Relaxed structures from a DFT study of Mg in place of Ti paired with a vacancy of O at the 180° domain wall on (100) in tetragonal PbTiO3

They can include metastable forms and reference structures, such as a clean host or a free molecule. Learned potentials proposed many of the starting structures, and made any amorphous part.

The defect with the wall at one place (MgO107Pb36Ti35), relaxed in r2SCAN+rVV10:
179
Lattice="8.2658 0 0 0 7.8106 0 0.0004 0.0001 35.1343" pbc="T T T"
Pb 4.103 0.195 -0.002
Pb 8.235 0.195 -0.001
O 2.035 1.855 0.002
O 6.168 1.865 0.002
Pb 4.103 4.1 -0.003
O 2.035 5.778 0.002
O 6.168 5.768 0.002
O 0.076 1.917 1.924
O 4.208 1.917 1.924
Ti 1.887 2.003 1.944
Ti 6.019 2.004 1.944
O 0.075 5.822 1.924
O 4.209 5.823 1.924
Ti 1.887 5.909 1.945
Ti 6.02 5.909 1.943
O 2.148 3.876 1.961
O 6.279 3.876 1.971
O 2.146 7.782 1.976
O 6.281 7.782 1.967
Pb 3.768 0.025 3.903
Pb 7.902 0.026 3.903
O 2.187 1.931 3.909
O 6.321 1.922 3.91
Pb 3.767 3.93 3.903
Pb 7.902 3.929 3.902
O 2.187 5.822 3.909
O 6.322 5.83 3.909
O 0.098 1.933 5.858
Ti 1.869 1.946 5.858
O 4.23 1.932 5.856
Ti 6 1.946 5.856
O 2.191 3.888 5.872
O 6.325 3.888 5.861
O 0.097 5.84 5.858
O 4.231 5.841 5.854
Ti 1.868 5.852 5.859
Ti 6.002 5.852 5.853
O 2.193 7.794 5.853
O 6.325 7.794 5.865
O 2.191 1.92 7.816
O 6.324 1.936 7.816
Pb 3.771 3.9 7.811
Pb 7.906 3.895 7.807
O 6.325 5.839 7.812
O 2.196 5.856 7.813
Pb 3.768 7.799 7.806
Pb 7.905 7.803 7.808
O 2.194 3.889 9.739
O 0.102 1.938 9.774
Ti 1.873 1.948 9.771
O 4.231 1.94 9.775
Ti 6.001 1.943 9.767
O 6.332 3.888 9.77
O 0.098 5.838 9.762
Ti 1.867 5.841 9.775
O 4.238 5.837 9.769
Ti 6.008 5.846 9.757
O 2.19 7.797 9.796
O 6.33 7.796 9.767
Pb 7.916 0.02 11.71
O 6.338 1.931 11.724
O 2.182 1.982 11.734
Pb 3.763 3.913 11.725
Pb 7.919 3.896 11.713
O 2.185 5.789 11.716
O 6.339 5.835 11.711
Pb 3.766 7.807 11.692
Ti 6.049 5.878 13.643
O 2.212 7.796 13.576
O 0.105 1.908 13.702
O 4.233 1.93 13.699
Ti 1.877 1.961 13.701
Ti 6.016 1.985 13.683
O 6.323 3.882 13.666
O 0.067 5.845 13.697
O 4.247 5.821 13.671
Ti 1.846 5.879 13.706
O 6.305 7.79 13.672
O 2.178 3.88 13.766
Pb 3.913 0.028 15.448
O 6.29 1.897 15.637
Pb 3.884 4.16 15.596
O 6.241 5.785 15.606
O 2.203 5.973 15.584
Pb 7.962 0.113 15.658
O 2.155 1.681 15.683
Pb 7.912 4.037 15.715
O 0.171 1.765 17.585
O 4.1 1.776 17.586
Ti 5.903 1.97 17.577
Ti 1.984 2.106 17.572
O 2.115 3.843 17.566
O 6.21 3.823 17.565
Mg 1.917 5.774 17.57
O 8.158 5.792 17.596
O 4.203 5.867 17.577
Ti 6.069 5.956 17.571
O 6.26 7.806 17.558
Pb 7.97 4.129 19.412
Pb 8.013 0.19 19.472
O 2.132 1.64 19.47
O 6.248 1.863 19.503
O 6.204 5.763 19.539
Pb 3.956 4.236 19.564
O 2.17 5.966 19.561
Pb 3.981 0.114 19.704
O 2.098 3.855 21.342
O 0.057 1.882 21.442
Ti 1.896 2.024 21.428
Ti 1.878 5.95 21.42
O 4.198 1.882 21.468
Ti 6.061 2.05 21.473
O 6.228 3.865 21.471
O 0.026 5.814 21.476
O 4.206 5.788 21.49
Ti 6.105 5.943 21.509
O 6.22 7.77 21.467
O 2.119 7.776 21.617
Pb 0.113 0.193 23.426
Pb 4.219 0.193 23.45
O 6.144 1.861 23.421
O 1.961 1.976 23.413
Pb 0.124 4.064 23.442
Pb 4.166 4.122 23.401
O 1.998 5.666 23.432
O 6.124 5.781 23.436
O 3.991 1.921 25.328
O 8.131 1.921 25.35
O 3.993 5.82 25.337
O 8.133 5.825 25.342
O 1.913 7.787 25.317
Ti 2.19 2.003 25.357
Ti 6.329 2.003 25.357
O 1.906 3.879 25.444
O 6.05 3.879 25.396
Ti 2.191 5.899 25.353
Ti 6.333 5.9 25.368
O 6.042 7.783 25.396
Pb 0.309 0.025 27.329
Pb 4.448 0.025 27.324
O 1.895 1.891 27.325
O 6.014 1.924 27.328
Pb 0.309 3.933 27.331
Pb 4.445 3.929 27.318
O 6.02 5.829 27.331
O 1.885 5.864 27.327
O 3.981 1.931 29.285
O 8.113 1.929 29.275
Ti 2.21 1.952 29.274
Ti 6.34 1.955 29.274
O 1.886 3.888 29.26
O 6.018 3.888 29.282
O 3.981 5.838 29.282
O 8.112 5.84 29.282
Ti 2.21 5.862 29.274
Ti 6.34 5.86 29.279
O 1.882 7.794 29.299
O 6.017 7.794 29.279
Pb 0.306 0.031 31.228
Pb 4.439 0.031 31.228
O 1.885 1.935 31.23
O 6.022 1.921 31.23
Pb 0.308 3.936 31.228
Pb 4.439 3.935 31.228
O 1.888 5.816 31.23
O 6.019 5.829 31.231
O 3.997 1.919 33.215
O 8.13 1.919 33.217
Ti 2.185 2.006 33.189
Ti 6.319 2.006 33.188
O 1.923 3.877 33.182
O 6.059 3.877 33.171
O 3.997 5.822 33.216
O 8.13 5.823 33.215
Ti 2.186 5.911 33.188
Ti 6.318 5.911 33.189
O 1.927 7.783 33.162
O 6.058 7.782 33.175
Pb 8.24 4.1 35.13
